Relaxed structures: C2/m Ti8Se3(001) on P-3m1 NiTe2(0001)

3 cells of Ti8Se3(001) on 10 of NiTe2(0001), with [010] along [5-4-10]; the film is strained by +1.9% and −3.8% in the plane and +1.2% along its normal. The learned potential PET-MAD placed the film on the substrate, for up to three pairs of terminations. DFT then relaxed up to 6 Å on each side of the interface, with the rest of the substrate held and the rest of the film rigid, and the same atoms of each slab alone.

The interface (30 Ni, 36 Se, 60 Te and 96 Ti atoms), relaxed in r2SCAN+rVV10:
222
Lattice="-1.9245 10.0001 0 -11.5471 -6.6667 0 0 0 44.8" pbc="T T F"
Te -11.547 -2.228 6.894
Te -7.698 -2.228 6.894
Te -9.623 1.106 6.894
Te -5.774 1.106 6.894
Te -1.925 1.106 6.894
Te -11.547 4.439 6.894
Te -7.698 4.439 6.894
Te -3.849 4.439 6.894
Te -5.774 7.772 6.894
Te -1.925 7.772 6.894
Ni -9.622 -3.341 8.221
Ni -11.546 -0.007 8.221
Ni -7.697 -0.007 8.221
Ni -3.848 -0.007 8.221
Ni -9.622 3.326 8.221
Ni -5.773 3.326 8.221
Ni -1.924 3.326 8.221
Ni -7.697 6.659 8.221
Ni -3.848 6.659 8.221
Ni -1.924 9.993 8.221
Te -11.548 -4.45 9.499
Te -9.624 -1.116 9.499
Te -5.775 -1.116 9.499
Te -11.548 2.217 9.499
Te -7.699 2.217 9.499
Te -3.85 2.217 9.499
Te -9.624 5.55 9.499
Te -5.775 5.55 9.499
Te -1.926 5.55 9.499
Te -3.85 8.884 9.499
Te -9.623 -5.556 12.233
Te -11.547 -2.222 12.233
Te -7.698 -2.222 12.233
Te -3.849 -2.222 12.233
Te -9.623 1.111 12.233
Te -5.774 1.111 12.233
Te -1.925 1.111 12.233
Te -7.698 4.445 12.233
Te -3.849 4.444 12.233
Te -1.925 7.778 12.233
Ni -9.623 -3.333 13.536
Ni -5.774 -3.333 13.536
Ni -11.547 0 13.536
Ni -7.698 0 13.536
Ni -3.849 0 13.536
Ni 0 0 13.536
Ni -9.623 3.333 13.536
Ni -5.774 3.333 13.536
Ni -1.925 3.333 13.536
Ni -3.849 6.667 13.536
Te -11.547 -4.444 14.838
Te -7.698 -4.444 14.838
Te -9.623 -1.111 14.838
Te -5.774 -1.111 14.838
Te -1.924 -1.111 14.838
Te -11.547 2.222 14.838
Te -7.698 2.222 14.838
Te -3.849 2.222 14.838
Te -5.774 5.556 14.838
Te -1.925 5.556 14.838
Te -1.804 1.214 17.347
Te -11.525 4.32 17.327
Te -11.422 -2.269 17.421
Te -4.017 4.482 17.37
Te -1.813 7.685 17.409
Te -4 -2.114 17.61
Te -7.834 -2.266 17.701
Te -7.751 4.322 17.662
Te -9.485 1.084 17.838
Te -5.946 0.942 17.935
Ni -13.423 3.274 18.48
Ni -1.957 3.472 18.462
Ni -9.703 -3.59 18.734
Ni -5.897 -3.375 18.841
Ni -11.543 -0.089 18.767
Ni -3.707 0.1 18.755
Ni -3.958 6.65 18.768
Ni -9.711 3.35 18.859
Ni -5.789 3.345 18.943
Ni -7.801 -0.212 19.282
Te -3.645 2.376 19.872
Te -1.989 5.655 20.031
Te -3.627 9.004 19.966
Te -5.942 5.604 20.093
Te -9.713 5.433 20.29
Te -11.448 -4.247 20.598
Te -9.944 -0.8 20.635
Te -11.371 2.532 20.574
Te -6.226 -1.513 20.955
Te -7.128 2.288 21.144
Ti -2.192 3.61 22.098
Ti -2.966 7.074 22.2
Ti -1.62 0.458 22.308
Ti -8.14 -0.341 22.644
Ti -9.261 3.115 22.555
Ti -9.929 -5.582 22.686
Ti -10.449 -2.469 22.729
Ti -11.021 0.9 22.737
Ti -7.597 -3.604 22.795
Se -3.18 -1.584 22.85
Se -4.393 5.025 22.821
Se -3.79 1.71 22.895
Se -12.597 -1.045 23.337
Se -13.263 2.32 23.359
Ti -6.973 4.767 23.41
Ti -5.663 -1.738 23.616
Ti -6.259 1.555 23.606
Se -0.485 2.328 23.575
Ti -4.311 3.397 24.748
Ti -4.976 6.692 24.7
Ti -3.673 0.054 24.788
Ti -8.811 1.315 24.792
Ti -8.118 -2.047 24.913
Ti -9.399 4.586 24.864
Ti -9.997 -4.051 25.114
Ti -10.678 -0.736 25.112
Ti -11.309 2.608 25.066
Ti -1.699 7.261 25.285
Ti -0.417 0.573 25.357
Ti -1.059 3.967 25.376
Ti -7.587 6.453 25.635
Ti -6.297 -0.142 25.729
Ti -6.918 3.212 25.716
Se -2.546 1.981 25.992
Se -3.182 5.316 25.959
Se -3.827 8.617 25.965
Se -8.724 -0.415 26.843
Se -9.357 2.891 26.837
Se -8.066 -3.778 26.867
Ti -4.356 -1.654 27.003
Ti -4.991 1.709 27.021
Ti -5.619 5.051 27.035
Ti -10.209 -2.397 27.513
Ti -10.862 0.932 27.508
Ti -11.495 4.254 27.509
Ti -0.579 2.269 27.651
Ti -1.22 5.602 27.651
Ti -1.862 8.936 27.651
Ti -2.449 0.276 27.874
Ti -3.09 3.609 27.874
Ti -3.732 6.942 27.874
Ti -6.923 -1.851 28.138
Ti -7.564 1.482 28.138
Ti -8.206 4.816 28.138
Ti -5.057 0.022 29.097
Ti -5.699 3.355 29.097
Ti -6.34 6.688 29.097
Se -10.266 -4.136 29.472
Se -10.908 -0.802 29.472
Se -11.549 2.531 29.472
Ti -2.605 -1.382 29.999
Ti -0.269 0.56 30.048
Ti -3.247 1.951 29.999
Ti -0.911 3.894 30.048
Ti -3.888 5.285 29.999
Ti -1.552 7.227 30.048
Se -6.862 -3.631 30.078
Se -7.504 -0.297 30.078
Se -8.146 3.036 30.078
Ti -9.053 -2.253 30.651
Ti -9.694 1.08 30.651
Ti -10.336 4.413 30.651
Ti -5.769 -1.811 31.51
Ti -6.41 1.523 31.51
Ti -7.051 4.856 31.51
Se -4.119 0.119 31.593
Se -4.761 3.452 31.593
Se -5.402 6.786 31.593
Se -1.443 2.107 31.847
Se -2.084 5.44 31.847
Se -2.726 8.773 31.847
Ti -10.446 -4.155 32.184
Ti -11.088 -0.821 32.184
Ti -11.729 2.512 32.184
Ti -7.598 -3.788 32.6
Ti -8.239 -0.454 32.6
Ti -8.881 2.879 32.6
Ti -2.881 -1.405 33.322
Ti -3.522 1.928 33.322
Ti -4.164 5.261 33.322
Ti -0.459 0.604 33.682
Ti -1.101 3.937 33.682
Ti -1.742 7.27 33.682
Ti -5.433 -0.005 33.888
Ti -6.075 3.328 33.888
Ti -6.716 6.662 33.888
Ti -9.611 -2.343 34.012
Ti -10.252 0.991 34.012
Ti -10.893 4.324 34.012
Se -6.943 -1.973 34.193
Se -7.585 1.361 34.193
Se -8.226 4.694 34.193
Se -1.785 2.162 35.384
Se -2.427 5.495 35.384
Se -3.068 8.828 35.384
Ti -10.693 -4.22 35.467
Ti -11.334 -0.887 35.467
Ti -11.976 2.447 35.467
Ti -3.31 0.19 35.616
Ti -3.952 3.523 35.616
Ti -4.593 6.856 35.616
Ti -7.653 -3.81 35.862
Ti -8.294 -0.477 35.862
Ti -8.936 2.857 35.862
Ti -5.262 -1.78 36.311
Ti -5.904 1.553 36.311
Ti -6.545 4.886 36.311
Ti -0.498 0.674 37.049
Ti -1.139 4.007 37.049
Ti -1.781 7.34 37.049
Ti -9.826 -2.422 37.217
Ti -10.468 0.911 37.217
Ti -11.109 4.244 37.217
Se -7.424 -2.059 37.708
Ti -2.333 -1.305 37.718
Se -8.065 1.275 37.708
Ti -2.974 2.028 37.718
Se -8.707 4.608 37.708
Ti -3.616 5.362 37.718
Se -4.517 0.045 37.956
Se -5.159 3.379 37.956
Se -5.8 6.712 37.956

The strained slab of C2/m Ti8Se3(001) alone (36 Se and 96 Ti atoms), relaxed in r2SCAN+rVV10:
132
Lattice="-1.9245 10.0001 0 -11.5471 -6.6667 0 0 0 28.8" pbc="T T F"
Se -3.332 -1.613 6.674
Se -3.974 1.72 6.674
Se -4.615 5.053 6.674
Ti -1.772 0.37 6.842
Ti -2.413 3.703 6.842
Ti -3.055 7.037 6.842
Ti -7.586 -3.716 7.031
Ti -8.228 -0.383 7.031
Ti -8.869 2.951 7.031
Ti -10.122 -2.334 7.097
Ti -10.764 1 7.097
Ti -11.405 4.333 7.097
Se -11.796 -4.324 7.311
Se -12.437 -0.991 7.311
Se -13.079 2.343 7.311
Ti -5.706 -1.82 7.797
Ti -6.347 1.514 7.797
Ti -6.989 4.847 7.797
Ti -3.716 0.07 8.744
Ti -4.357 3.403 8.744
Ti -4.999 6.737 8.744
Ti -8.117 -2.087 9.103
Ti -8.758 1.246 9.103
Ti -9.4 4.579 9.103
Ti -10.024 -4.079 9.276
Ti -10.666 -0.745 9.276
Ti -0.438 0.593 9.312
Ti -11.307 2.588 9.276
Ti -1.08 3.927 9.312
Ti -1.721 7.26 9.312
Ti -6.288 -0.168 9.866
Ti -6.93 3.165 9.866
Ti -7.571 6.498 9.866
Se -2.56 1.972 10.038
Se -3.202 5.306 10.038
Se -3.843 8.639 10.038
Se -8.096 -3.791 11.04
Se -8.737 -0.458 11.04
Se -9.379 2.875 11.04
Ti -4.335 -1.625 11.133
Ti -4.976 1.708 11.133
Ti -5.618 5.041 11.133
Ti -10.234 -2.424 11.642
Ti -10.876 0.909 11.642
Ti -11.517 4.243 11.642
Ti -0.587 2.258 11.752
Ti -1.229 5.591 11.752
Ti -1.87 8.924 11.752
Ti -2.457 0.264 11.975
Ti -3.098 3.598 11.975
Ti -3.74 6.931 11.975
Ti -6.931 -1.862 12.239
Ti -7.572 1.471 12.239
Ti -8.214 4.805 12.239
Ti -5.066 0.01 13.198
Ti -5.707 3.344 13.198
Ti -6.349 6.677 13.198
Se -10.275 -4.147 13.573
Se -10.916 -0.813 13.573
Se -11.558 2.52 13.573
Ti -2.613 -1.393 14.1
Ti -0.277 0.549 14.149
Ti -3.255 1.94 14.1
Ti -0.919 3.882 14.149
Ti -3.896 5.274 14.1
Ti -1.56 7.216 14.149
Se -6.871 -3.642 14.179
Se -7.512 -0.308 14.179
Se -8.154 3.025 14.179
Ti -9.061 -2.265 14.752
Ti -9.703 1.069 14.752
Ti -10.344 4.402 14.752
Ti -5.777 -1.822 15.611
Ti -6.418 1.512 15.611
Ti -7.06 4.845 15.611
Se -4.127 0.108 15.694
Se -4.769 3.441 15.694
Se -5.41 6.775 15.694
Se -1.451 2.095 15.948
Se -2.092 5.429 15.948
Se -2.734 8.762 15.948
Ti -10.455 -4.166 16.285
Ti -11.096 -0.833 16.285
Ti -11.738 2.501 16.285
Ti -7.606 -3.799 16.701
Ti -8.247 -0.466 16.701
Ti -8.889 2.868 16.701
Ti -2.889 -1.417 17.423
Ti -3.531 1.917 17.423
Ti -4.172 5.25 17.423
Ti -0.467 0.592 17.783
Ti -1.109 3.926 17.783
Ti -1.75 7.259 17.783
Ti -5.441 -0.016 17.989
Ti -6.083 3.317 17.989
Ti -6.724 6.651 17.989
Ti -9.619 -2.354 18.113
Ti -10.26 0.98 18.113
Ti -10.902 4.313 18.113
Se -6.952 -1.984 18.294
Se -7.593 1.35 18.294
Se -8.235 4.683 18.294
Se -1.793 2.151 19.485
Se -2.435 5.484 19.485
Se -3.076 8.817 19.485
Ti -10.701 -4.231 19.568
Ti -11.343 -0.898 19.568
Ti -11.984 2.436 19.568
Ti -3.318 0.178 19.717
Ti -3.96 3.512 19.717
Ti -4.601 6.845 19.717
Ti -7.661 -3.821 19.963
Ti -8.302 -0.488 19.963
Ti -8.944 2.846 19.963
Ti -5.271 -1.792 20.412
Ti -5.912 1.542 20.412
Ti -6.554 4.875 20.412
Ti -0.506 0.662 21.15
Ti -1.148 3.996 21.15
Ti -1.789 7.329 21.15
Ti -9.835 -2.434 21.318
Ti -10.476 0.9 21.318
Ti -11.117 4.233 21.318
Se -7.432 -2.07 21.809
Ti -2.341 -1.316 21.819
Se -8.074 1.263 21.809
Ti -2.982 2.017 21.819
Se -8.715 4.597 21.809
Ti -3.624 5.35 21.819
Se -4.525 0.034 22.057
Se -5.167 3.367 22.057
Se -5.808 6.701 22.057

The interface (30 Ni, 36 Se, 60 Te and 96 Ti atoms), relaxed in r2SCAN+rVV10:
222
Lattice="-1.9245 10.0001 0 -11.5471 -6.6667 0 0 0 44.8" pbc="T T F"
Te -11.547 -2.228 6.882
Te -7.698 -2.228 6.882
Te -9.623 1.106 6.882
Te -5.774 1.106 6.882
Te -1.925 1.106 6.882
Te -11.547 4.439 6.882
Te -7.698 4.439 6.882
Te -3.849 4.439 6.882
Te -5.774 7.772 6.882
Te -1.925 7.772 6.882
Ni -9.622 -3.341 8.208
Ni -11.546 -0.007 8.208
Ni -7.697 -0.007 8.208
Ni -3.848 -0.007 8.208
Ni -9.622 3.326 8.208
Ni -5.773 3.326 8.208
Ni -1.924 3.326 8.208
Ni -7.697 6.659 8.208
Ni -3.848 6.659 8.208
Ni -1.924 9.993 8.208
Te -11.548 -4.45 9.487
Te -9.624 -1.116 9.487
Te -5.775 -1.116 9.487
Te -11.548 2.217 9.487
Te -7.699 2.217 9.487
Te -3.85 2.217 9.487
Te -9.624 5.55 9.487
Te -5.775 5.55 9.487
Te -1.926 5.55 9.487
Te -3.85 8.884 9.487
Te -9.623 -5.556 12.221
Te -11.547 -2.222 12.221
Te -7.698 -2.222 12.221
Te -3.849 -2.222 12.221
Te -9.623 1.111 12.221
Te -5.774 1.111 12.221
Te -1.925 1.111 12.221
Te -7.698 4.445 12.221
Te -3.849 4.444 12.221
Te -1.925 7.778 12.221
Ni -9.623 -3.333 13.523
Ni -5.774 -3.333 13.523
Ni -11.547 0 13.523
Ni -7.698 0 13.523
Ni -3.849 0 13.523
Ni 0 0 13.523
Ni -9.623 3.333 13.523
Ni -5.774 3.333 13.523
Ni -1.925 3.333 13.523
Ni -3.849 6.667 13.523
Te -11.547 -4.444 14.825
Te -7.698 -4.444 14.825
Te -9.623 -1.111 14.825
Te -5.774 -1.111 14.825
Te -1.924 -1.111 14.825
Te -11.547 2.222 14.825
Te -7.698 2.222 14.825
Te -3.849 2.222 14.825
Te -5.774 5.556 14.825
Te -1.925 5.556 14.825
Te -7.663 -2.187 17.282
Te -9.649 1.137 17.287
Te -7.639 4.466 17.34
Te -5.77 1.181 17.443
Te -9.723 -5.521 17.519
Te -3.768 -2.118 17.607
Te -1.923 0.955 17.744
Te -3.666 4.287 17.749
Te -2.024 7.743 17.654
Te -11.725 -2.31 17.773
Ni -9.559 -3.284 18.623
Ni -7.74 0.002 18.633
Ni -9.632 3.32 18.625
Ni -7.687 6.651 18.623
Ni -11.526 0.044 18.675
Ni -3.932 6.55 18.665
Ni -4.007 0.039 18.831
Ni -5.756 3.309 18.792
Ni -13.438 3.318 18.917
Ni -1.919 3.108 19.151
Te -7.709 -4.44 19.838
Te -5.876 -1.206 19.94
Te -7.724 2.208 19.903
Te -9.766 -1.133 19.95
Te -11.566 2.13 20.126
Te -5.688 5.574 20.096
Te -3.834 2.034 20.502
Te -11.671 -4.664 20.842
Te -2.189 5.231 21.696
Te -3.484 8.774 21.779
Ti -10.714 -0.921 22.615
Se -9.11 1.044 22.747
Ti -9.889 -4.249 22.778
Se -8.405 -2.242 22.76
Ti -11.237 2.458 22.814
Se -9.654 4.379 22.819
Ti -4.596 6.523 22.79
Se -5.688 -0.139 22.981
Ti -3.296 0.543 22.995
Se -6.383 3.191 22.981
Ti -3.901 3.38 22.997
Se -7.064 6.558 22.97
Ti -0.288 0.558 23.445
Ti -0.904 3.49 23.408
Ti -1.666 7.352 23.402
Ti -7.789 -0.431 24.441
Ti -7.157 -3.771 24.488
Ti -8.433 2.843 24.494
Ti -4.716 -1.7 24.717
Ti -5.955 4.964 24.728
Ti -5.359 1.654 24.758
Ti -3.048 5.279 24.831
Ti -3.745 8.646 24.816
Ti -9.773 -2.376 24.974
Se -11.988 -1.059 25.045
Ti -10.434 0.9 24.987
Ti -2.329 1.996 25.067
Ti -10.999 4.252 25.055
Se -11.226 -4.382 25.228
Se -12.586 2.325 25.183
Se -6.012 -0.22 26.428
Se -6.664 3.117 26.445
Se -7.281 6.449 26.429
Ti -3.367 0.124 26.587
Ti -4.007 3.51 26.611
Ti -4.602 6.799 26.58
Ti -7.517 -2.196 26.767
Ti -8.166 1.118 26.762
Ti -8.8 4.471 26.782
Ti -0.433 0.506 26.905
Ti -1.034 3.86 26.881
Ti -1.731 7.171 26.854
Ti -9.445 -4.108 27.246
Ti -10.109 -0.791 27.221
Ti -10.731 2.529 27.245
Ti -4.749 -1.739 28.013
Ti -5.391 1.595 28.013
Ti -6.032 4.928 28.013
Ti -2.53 1.958 28.429
Ti -3.171 5.291 28.429
Ti -3.813 8.624 28.429
Se -11.535 -4.307 28.765
Se -12.177 -0.974 28.765
Se -12.818 2.359 28.765
Se -8.857 -2.311 29.017
Se -9.499 1.023 29.017
Se -10.14 4.356 29.017
Ti -6.564 -3.715 29.105
Ti -7.205 -0.382 29.105
Ti -7.846 2.951 29.105
Ti -3.924 0.061 29.962
Ti -4.565 3.394 29.962
Ti -5.207 6.728 29.962
Se -5.473 -1.896 30.537
Se -6.114 1.438 30.537
Se -6.756 4.771 30.537
Ti -9.732 -4.146 30.611
Ti -10.374 -0.813 30.611
Ti -0.52 0.577 30.562
Ti -11.015 2.521 30.611
Ti -1.161 3.91 30.562
Ti -1.803 7.243 30.562
Se -2.712 1.942 31.14
Se -3.353 5.275 31.14
Se -3.995 8.609 31.14
Ti -7.917 -2.219 31.517
Ti -8.559 1.114 31.517
Ti -9.2 4.448 31.517
Ti -6.056 -0.347 32.478
Ti -6.697 2.986 32.478
Ti -7.339 6.319 32.478
Ti -10.528 -2.473 32.736
Ti -11.169 0.861 32.736
Ti -11.811 4.194 32.736
Ti -0.844 2.197 32.958
Ti -1.486 5.53 32.958
Ti -2.127 8.863 32.958
Ti -2.759 0.216 33.09
Ti -3.401 3.549 33.09
Ti -4.042 6.883 33.09
Ti -8.043 -3.917 33.594
Ti -8.684 -0.584 33.594
Ti -9.326 2.75 33.594
Se -4.261 -1.755 33.679
Se -4.903 1.578 33.679
Se -5.544 4.912 33.679
Se -10.444 -4.178 34.668
Se -11.086 -0.845 34.668
Se -11.727 2.489 34.668
Ti -6.67 -2.041 34.795
Ti -7.312 1.293 34.795
Ti -7.953 4.626 34.795
Ti -0.38 0.521 35.367
Ti -2.938 1.85 35.395
Ti -1.022 3.854 35.367
Ti -3.579 5.184 35.395
Ti -1.663 7.188 35.367
Ti -4.221 8.517 35.395
Ti -4.849 -0.127 35.585
Ti -5.49 3.206 35.585
Ti -6.132 6.54 35.585
Ti -9.285 -2.268 35.927
Ti -9.926 1.065 35.927
Ti -10.568 4.399 35.927
Ti -6.653 -3.699 36.906
Ti -7.295 -0.366 36.906
Ti -7.936 2.968 36.906
Se -1.195 2.103 37.428
Se -1.836 5.437 37.428
Se -2.478 8.77 37.428
Ti -2.852 0.096 37.532
Ti -3.493 3.429 37.532
Ti -4.135 6.763 37.532
Ti -4.791 -1.835 37.707
Ti -5.432 1.499 37.707
Ti -6.074 4.832 37.707
Ti -10.579 -5.908 37.844
Ti -11.22 -2.575 37.844
Ti -11.861 0.759 37.844
Se -9.012 -3.909 37.972
Se -9.654 -0.576 37.972
Se -10.295 2.757 37.972

The strained slab of C2/m Ti8Se3(001) alone (36 Se and 96 Ti atoms), relaxed in r2SCAN+rVV10:
132
Lattice="-1.9245 10.0001 0 -11.5471 -6.6667 0 0 0 28.8" pbc="T T F"
Se -8.559 -2.268 6.707
Se -9.201 1.065 6.707
Se -9.842 4.399 6.707
Ti -10.133 -4.245 6.956
Ti -10.775 -0.912 6.956
Se -5.712 -0.182 6.974
Ti -11.416 2.422 6.956
Se -6.354 3.151 6.974
Se -6.995 6.485 6.974
Ti -3.333 0.18 7.624
Ti -3.975 3.512 7.624
Ti -4.616 6.847 7.624
Ti -0.422 0.436 7.662
Ti -1.063 3.768 7.662
Ti -1.706 7.106 7.662
Ti -7.186 -3.79 8.443
Ti -7.828 -0.457 8.443
Ti -8.469 2.876 8.443
Ti -4.856 -1.763 8.843
Ti -5.498 1.57 8.843
Ti -6.139 4.904 8.843
Ti -9.787 -2.402 9.048
Ti -10.428 0.931 9.048
Ti -11.069 4.264 9.048
Se -11.284 -4.375 9.296
Se -11.926 -1.041 9.294
Ti -2.314 2.002 9.313
Se -12.566 2.292 9.296
Ti -2.956 5.335 9.311
Ti -3.597 8.669 9.313
Se -6.131 -0.256 10.538
Se -6.772 3.077 10.538
Se -7.414 6.411 10.538
Ti -3.51 0.121 10.605
Ti -4.152 3.455 10.605
Ti -4.793 6.788 10.605
Ti -7.615 -2.236 10.815
Ti -8.257 1.098 10.815
Ti -8.898 4.431 10.815
Ti -0.345 0.526 11.029
Ti -0.986 3.859 11.029
Ti -1.628 7.192 11.029
Ti -9.495 -4.138 11.34
Ti -10.136 -0.805 11.34
Ti -10.778 2.529 11.34
Ti -4.787 -1.754 12.1
Ti -5.428 1.58 12.1
Ti -6.07 4.913 12.1
Ti -2.568 1.943 12.516
Ti -3.209 5.276 12.516
Ti -3.851 8.61 12.516
Se -11.573 -4.322 12.852
Se -12.214 -0.988 12.852
Se -12.856 2.345 12.852
Se -8.895 -2.325 13.104
Se -9.537 1.008 13.104
Se -10.178 4.342 13.104
Ti -6.601 -3.73 13.192
Ti -7.243 -0.396 13.192
Ti -7.884 2.937 13.192
Ti -3.961 0.046 14.049
Ti -4.603 3.38 14.049
Ti -5.244 6.713 14.049
Se -5.511 -1.91 14.624
Ti -0.557 0.562 14.649
Se -6.152 1.423 14.624
Ti -1.199 3.895 14.649
Se -6.794 4.757 14.624
Ti -1.841 7.229 14.649
Ti -9.77 -4.16 14.697
Ti -10.412 -0.827 14.697
Ti -11.053 2.506 14.697
Se -2.75 1.927 15.227
Se -3.391 5.261 15.227
Se -4.033 8.594 15.227
Ti -7.955 -2.234 15.604
Ti -8.596 1.1 15.604
Ti -9.238 4.433 15.604
Ti -6.094 -0.362 16.565
Ti -6.735 2.971 16.565
Ti -7.377 6.305 16.565
Ti -10.566 -2.487 16.822
Ti -11.207 0.846 16.822
Ti -11.848 4.179 16.822
Ti -0.882 2.182 17.044
Ti -1.524 5.515 17.044
Ti -2.165 8.849 17.044
Ti -2.797 0.201 17.177
Ti -3.439 3.535 17.177
Ti -4.08 6.868 17.177
Ti -8.081 -3.932 17.681
Ti -8.722 -0.598 17.681
Ti -9.364 2.735 17.681
Se -4.299 -1.77 17.766
Se -4.941 1.564 17.766
Se -5.582 4.897 17.766
Se -10.482 -4.193 18.754
Se -11.124 -0.859 18.754
Se -11.765 2.474 18.754
Ti -6.708 -2.055 18.881
Ti -7.35 1.278 18.881
Ti -7.991 4.612 18.881
Ti -0.418 0.506 19.453
Ti -2.976 1.836 19.481
Ti -1.06 3.84 19.453
Ti -3.617 5.169 19.481
Ti -1.701 7.173 19.453
Ti -4.259 8.502 19.481
Ti -4.887 -0.142 19.672
Ti -5.528 3.192 19.672
Ti -6.17 6.525 19.672
Ti -9.323 -2.283 20.014
Ti -9.964 1.051 20.014
Ti -10.606 4.384 20.014
Ti -6.691 -3.714 20.992
Ti -7.333 -0.38 20.992
Ti -7.974 2.953 20.992
Se -1.233 2.089 21.515
Se -1.874 5.422 21.515
Se -2.516 8.755 21.515
Ti -2.889 0.081 21.619
Ti -3.531 3.415 21.619
Ti -4.173 6.748 21.619
Ti -4.829 -1.849 21.794
Ti -5.47 1.484 21.794
Ti -6.112 4.818 21.794
Ti -10.616 -5.923 21.93
Ti -11.258 -2.589 21.93
Ti -11.899 0.744 21.93
Se -9.05 -3.924 22.059
Se -9.692 -0.591 22.059
Se -10.333 2.743 22.059
